Relaxed structures: Fm-3m Co2MnSi(111) on Fm-3m Au(100)

3 cells of Co2MnSi(111) on 5 of Au(100), with [10-1] along [001]; the film is strained by +4.3% and +0.4% in the plane and −2.6% along its normal. The learned potential PET-MAD placed the film on the substrate, for up to three pairs of terminations. DFT then relaxed up to 6 Å on each side of the interface, with the rest of the substrate held and the rest of the film rigid, and the same atoms of each slab alone.

The interface (30 Au, 24 Co, 12 Mn and 12 Si atoms), relaxed in r2SCAN+rVV10:
78
Lattice="2.9074 2.9074 0 -8.722 5.8147 0 0 0 38.4" pbc="T T F"
Au -1.451 1.448 7.253
Au -4.358 4.355 7.253
Au -1.451 4.355 7.253
Au -7.266 7.262 7.253
Au -4.358 7.262 7.253
Au -2.906 2.9 9.29
Au 0.001 2.9 9.29
Au -5.814 5.807 9.29
Au -2.906 5.807 9.29
Au -5.814 8.715 9.29
Au -1.447 1.457 11.358
Au -4.354 4.364 11.358
Au -1.447 4.364 11.358
Au -7.262 7.271 11.358
Au -4.354 7.271 11.358
Au 0.074 2.833 13.298
Au -2.899 2.928 13.334
Au -2.937 5.854 13.426
Au -5.872 5.858 13.478
Au 2.889 2.914 13.594
Au -1.296 4.238 15.111
Au -4.313 7.185 15.426
Au 1.095 1.786 15.598
Au -4.222 4.215 15.687
Au -1.909 1.912 16.514
Au -5.993 5.946 17.218
Au 2.82 2.954 17.625
Au -1.927 4.737 17.607
Au -0.006 2.888 18.39
Au -4.371 4.283 18.657
Mn -4.126 6.97 18.952
Mn -2.515 2.47 19.285
Mn -7.085 7.06 19.433
Co -0.806 0.78 20.176
Co -1.966 4.826 20.24
Co -5.643 5.586 20.441
Si -0.2 3.073 21.082
Si -5.033 7.89 21.15
Si -4.077 4.029 21.234
Co -2.447 2.412 21.776
Co 1.421 1.438 21.858
Co -3.429 6.287 21.88
Mn -0.832 0.786 22.626
Mn -1.786 4.66 22.645
Mn -5.678 5.635 22.731
Co -0.171 3.032 23.445
Co -4.032 4.001 23.5
Co -5.022 7.89 23.475
Si -2.419 2.376 24.249
Si -3.393 6.264 24.262
Si -7.279 7.241 24.263
Co -0.804 0.763 25.077
Co -1.773 4.64 25.077
Co -5.65 5.609 25.077
Mn -0.158 3.025 25.86
Mn -4.035 3.994 25.86
Mn -5.004 7.87 25.86
Co -2.419 2.379 26.644
Co -3.389 6.255 26.644
Co -7.265 7.224 26.644
Si -0.804 0.763 27.427
Si -1.773 4.64 27.427
Si -5.65 5.609 27.427
Co -0.158 3.025 28.211
Co -4.035 3.994 28.211
Co -5.004 7.87 28.211
Mn -2.419 2.379 28.994
Mn -3.389 6.255 28.994
Mn -7.265 7.224 28.994
Co -0.804 0.763 29.778
Co -1.773 4.64 29.778
Co -5.65 5.609 29.778
Si -0.158 3.025 30.561
Si -4.035 3.994 30.561
Si -5.004 7.87 30.561
Co -2.419 2.379 31.345
Co -3.389 6.255 31.345
Co -7.265 7.224 31.345

The strained slab of Fm-3m Co2MnSi(111) alone (24 Co, 12 Mn and 12 Si atoms), relaxed in r2SCAN+rVV10:
48
Lattice="2.9074 2.9074 0 -8.722 5.8147 0 0 0 25.6" pbc="T T F"
Mn 0.464 0.723 6.719
Mn -0.505 4.6 6.719
Mn -4.381 5.569 6.719
Co 1.14 2.956 7.639
Co -2.736 3.925 7.639
Co -6.613 4.894 7.639
Si -1.117 2.305 8.43
Si -2.086 6.182 8.43
Si -5.962 7.151 8.43
Co 0.504 0.685 9.181
Co -0.465 4.562 9.181
Co -4.342 5.531 9.181
Mn 1.161 2.936 10.014
Mn -2.716 3.905 10.014
Mn -6.592 4.875 10.014
Co -1.089 2.28 10.794
Co -2.058 6.157 10.794
Co -5.935 7.126 10.794
Si 0.53 0.663 11.585
Si -0.439 4.539 11.585
Si -4.316 5.508 11.585
Co 1.18 2.918 12.408
Co -2.696 3.888 12.408
Co -6.573 4.857 12.408
Mn -1.081 2.272 13.192
Mn -2.05 6.149 13.192
Mn -5.927 7.118 13.192
Co 0.534 0.657 13.975
Co -0.435 4.534 13.975
Co -4.312 5.503 13.975
Si 1.18 2.918 14.759
Si -2.696 3.888 14.759
Si -6.573 4.857 14.759
Co -1.081 2.272 15.542
Co -2.05 6.149 15.542
Co -5.927 7.118 15.542
Mn 0.534 0.657 16.326
Mn -0.435 4.534 16.326
Mn -4.312 5.503 16.326
Co 1.18 2.918 17.109
Co -2.696 3.888 17.109
Co -6.573 4.857 17.109
Si -1.081 2.272 17.892
Si -2.05 6.149 17.892
Si -5.927 7.118 17.892
Co 0.534 0.657 18.676
Co -0.435 4.534 18.676
Co -4.312 5.503 18.676

The interface (30 Au, 24 Co, 12 Mn and 12 Si atoms), relaxed in r2SCAN+rVV10:
78
Lattice="2.9074 2.9074 0 -8.722 5.8147 0 0 0 38.4" pbc="T T F"
Au -1.451 1.448 7.266
Au -4.358 4.355 7.266
Au -1.451 4.355 7.266
Au -7.266 7.262 7.266
Au -4.358 7.262 7.266
Au -2.906 2.9 9.303
Au 0.001 2.9 9.303
Au -5.814 5.807 9.303
Au -2.906 5.807 9.303
Au -5.814 8.715 9.303
Au -1.447 1.457 11.371
Au -4.354 4.364 11.371
Au -1.447 4.364 11.371
Au -7.262 7.271 11.371
Au -4.354 7.271 11.371
Au -2.871 5.791 13.34
Au -5.882 5.894 13.388
Au -0.083 0.096 13.476
Au -2.788 2.797 13.451
Au 0.049 2.867 13.471
Au -4.308 4.321 15.16
Au -4.47 7.392 15.325
Au -1.237 4.157 15.505
Au 1.342 1.571 15.643
Au -1.492 1.501 16.209
Au -2.877 5.795 16.896
Au -5.64 5.649 17.523
Au -5.57 8.484 17.705
Au 0.176 2.742 18.138
Au -3.609 3.616 18.32
Co -1.988 2.001 19.344
Co -3.116 6.03 19.407
Co -6.904 6.908 19.401
Mn -1.412 4.329 20.04
Mn -0.408 0.413 20.158
Mn -5.302 5.307 20.163
Co 0.224 2.689 20.88
Co -3.652 3.662 20.915
Co -4.621 7.534 20.936
Si -2.029 2.037 21.68
Si -3.001 5.917 21.712
Si -6.879 6.887 21.696
Co -0.418 0.424 22.529
Co -1.383 4.298 22.492
Co -5.259 5.266 22.535
Mn 0.239 2.676 23.273
Mn -3.63 3.638 23.282
Mn -4.605 7.519 23.294
Co -2.01 2.016 24.061
Co -2.976 5.889 24.069
Co -6.858 6.864 24.067
Si -0.39 0.393 24.896
Si -1.359 4.269 24.896
Si -5.236 5.239 24.896
Co 0.256 2.654 25.679
Co -3.621 3.623 25.679
Co -4.59 7.5 25.679
Mn -2.006 2.008 26.463
Mn -2.975 5.885 26.463
Mn -6.851 6.854 26.463
Co -0.39 0.393 27.246
Co -1.359 4.269 27.246
Co -5.236 5.239 27.246
Si 0.256 2.654 28.03
Si -3.621 3.623 28.03
Si -4.59 7.5 28.03
Co -2.006 2.008 28.813
Co -2.975 5.885 28.813
Co -6.851 6.854 28.813
Mn -0.39 0.393 29.596
Mn -1.359 4.269 29.596
Mn -5.236 5.239 29.596
Co 0.256 2.654 30.38
Co -3.621 3.623 30.38
Co -4.59 7.5 30.38
Si -2.006 2.008 31.163
Si -2.975 5.885 31.163
Si -6.851 6.854 31.163

The strained slab of Fm-3m Co2MnSi(111) alone (24 Co, 12 Mn and 12 Si atoms), relaxed in r2SCAN+rVV10:
48
Lattice="2.9074 2.9074 0 -8.722 5.8147 0 0 0 25.6" pbc="T T F"
Co -2.052 2.053 6.926
Co -3.022 5.929 6.926
Co -6.898 6.899 6.926
Mn -0.422 0.423 7.677
Mn -1.391 4.3 7.677
Mn -5.267 5.269 7.677
Co 0.235 2.675 8.385
Co -3.642 3.644 8.385
Co -4.611 7.52 8.385
Si -2.026 2.031 9.212
Si -2.995 5.907 9.212
Si -6.872 6.876 9.212
Co -0.411 0.416 10.051
Co -1.381 4.292 10.051
Co -5.257 5.261 10.051
Mn 0.244 2.668 10.783
Mn -3.633 3.637 10.783
Mn -4.602 7.514 10.783
Co -2.011 2.015 11.584
Co -2.98 5.891 11.584
Co -6.857 6.86 11.584
Si -0.394 0.396 12.408
Si -1.363 4.272 12.408
Si -5.24 5.241 12.408
Co 0.252 2.657 13.192
Co -3.624 3.626 13.192
Co -4.593 7.503 13.192
Mn -2.009 2.011 13.975
Mn -2.978 5.887 13.975
Mn -6.855 6.856 13.975
Co -0.394 0.396 14.759
Co -1.363 4.272 14.759
Co -5.24 5.241 14.759
Si 0.252 2.657 15.542
Si -3.624 3.626 15.542
Si -4.593 7.503 15.542
Co -2.009 2.011 16.326
Co -2.978 5.887 16.326
Co -6.855 6.856 16.326
Mn -0.394 0.396 17.109
Mn -1.363 4.272 17.109
Mn -5.24 5.241 17.109
Co 0.252 2.657 17.892
Co -3.624 3.626 17.892
Co -4.593 7.503 17.892
Si -2.009 2.011 18.676
Si -2.978 5.887 18.676
Si -6.855 6.856 18.676

The interface (30 Au, 24 Co, 12 Mn and 12 Si atoms), relaxed in r2SCAN+rVV10:
78
Lattice="2.9074 2.9074 0 -8.722 5.8147 0 0 0 38.4" pbc="T T F"
Au -1.451 1.448 7.232
Au -4.358 4.355 7.232
Au -1.451 4.355 7.232
Au -7.266 7.262 7.232
Au -4.358 7.262 7.232
Au -2.906 2.9 9.269
Au 0.001 2.9 9.269
Au -5.814 5.807 9.269
Au -2.906 5.807 9.269
Au -5.814 8.715 9.269
Au -1.447 1.457 11.337
Au -4.354 4.364 11.337
Au -1.447 4.364 11.337
Au -7.262 7.271 11.337
Au -4.354 7.271 11.337
Au 0.014 0.023 13.389
Au -2.895 2.907 13.385
Au 0.032 2.929 13.387
Au -5.819 5.811 13.382
Au -2.916 5.808 13.382
Au -1.391 1.521 15.427
Au -4.368 4.3 15.43
Au -1.45 4.376 15.432
Au -4.399 7.264 15.41
Au -7.231 7.29 15.466
Au 0.132 3.089 17.424
Au -3 5.774 17.42
Au -5.883 5.648 17.514
Au 0.015 0.025 17.626
Au -2.639 3.029 17.827
Si -0.561 1.859 19.372
Si -1.573 5.736 19.382
Si -5.382 6.92 19.419
Co 0.1 4.175 19.941
Co -3.827 5.138 19.876
Co -7.613 6.136 20.023
Mn 1.714 2.578 20.701
Mn -2.171 3.523 20.685
Mn -6.039 4.474 20.695
Co -0.528 1.916 21.606
Co -1.512 5.765 21.606
Co -5.378 6.735 21.625
Si 0.117 4.159 22.378
Si -3.768 5.118 22.374
Si -7.633 6.102 22.398
Co 1.735 2.549 23.165
Co -2.148 3.513 23.153
Co -6.026 4.472 23.161
Mn -0.518 1.892 23.974
Mn -1.487 5.763 23.974
Mn -5.369 6.727 23.981
Co 0.138 4.139 24.775
Co -3.739 5.108 24.775
Co -7.615 6.077 24.775
Si 1.753 2.523 25.559
Si -2.124 3.493 25.559
Si -6 4.462 25.559
Co -0.508 1.877 26.342
Co -1.478 5.754 26.342
Co -5.354 6.723 26.342
Mn 0.138 4.139 27.126
Mn -3.739 5.108 27.126
Mn -7.615 6.077 27.126
Co 1.753 2.523 27.909
Co -2.124 3.493 27.909
Co -6 4.462 27.909
Si -0.508 1.877 28.692
Si -1.478 5.754 28.692
Si -5.354 6.723 28.692
Co 0.138 4.139 29.476
Co -3.739 5.108 29.476
Co -7.615 6.077 29.476
Mn 1.753 2.523 30.259
Mn -2.124 3.493 30.259
Mn -6 4.462 30.259
Co -0.508 1.877 31.043
Co -1.478 5.754 31.043
Co -5.354 6.723 31.043

The strained slab of Fm-3m Co2MnSi(111) alone (24 Co, 12 Mn and 12 Si atoms), relaxed in r2SCAN+rVV10:
48
Lattice="2.9074 2.9074 0 -8.722 5.8147 0 0 0 25.6" pbc="T T F"
Si -0.609 1.997 7.035
Si -1.578 5.874 7.035
Si -5.454 6.843 7.035
Co 0.045 4.255 7.695
Co -3.832 5.224 7.695
Co -7.708 6.193 7.695
Mn 1.671 2.628 8.254
Mn -2.206 3.597 8.254
Mn -6.082 4.566 8.254
Co -0.579 1.97 9.265
Co -1.548 5.847 9.265
Co -5.425 6.816 9.265
Si 0.071 4.225 10.016
Si -3.806 5.194 10.016
Si -7.682 6.163 10.016
Co 1.688 2.608 10.791
Co -2.188 3.577 10.791
Co -6.064 4.546 10.791
Mn -0.56 1.95 11.611
Mn -1.529 5.827 11.611
Mn -5.406 6.796 11.611
Co 0.097 4.201 12.408
Co -3.78 5.17 12.408
Co -7.656 6.14 12.408
Si 1.712 2.586 13.192
Si -2.165 3.555 13.192
Si -6.041 4.524 13.192
Co -0.549 1.94 13.975
Co -1.518 5.817 13.975
Co -5.395 6.786 13.975
Mn 0.097 4.201 14.759
Mn -3.78 5.17 14.759
Mn -7.656 6.14 14.759
Co 1.712 2.586 15.542
Co -2.165 3.555 15.542
Co -6.041 4.524 15.542
Si -0.549 1.94 16.326
Si -1.518 5.817 16.326
Si -5.395 6.786 16.326
Co 0.097 4.201 17.109
Co -3.78 5.17 17.109
Co -7.656 6.14 17.109
Mn 1.712 2.586 17.892
Mn -2.165 3.555 17.892
Mn -6.041 4.524 17.892
Co -0.549 1.94 18.676
Co -1.518 5.817 18.676
Co -5.395 6.786 18.676
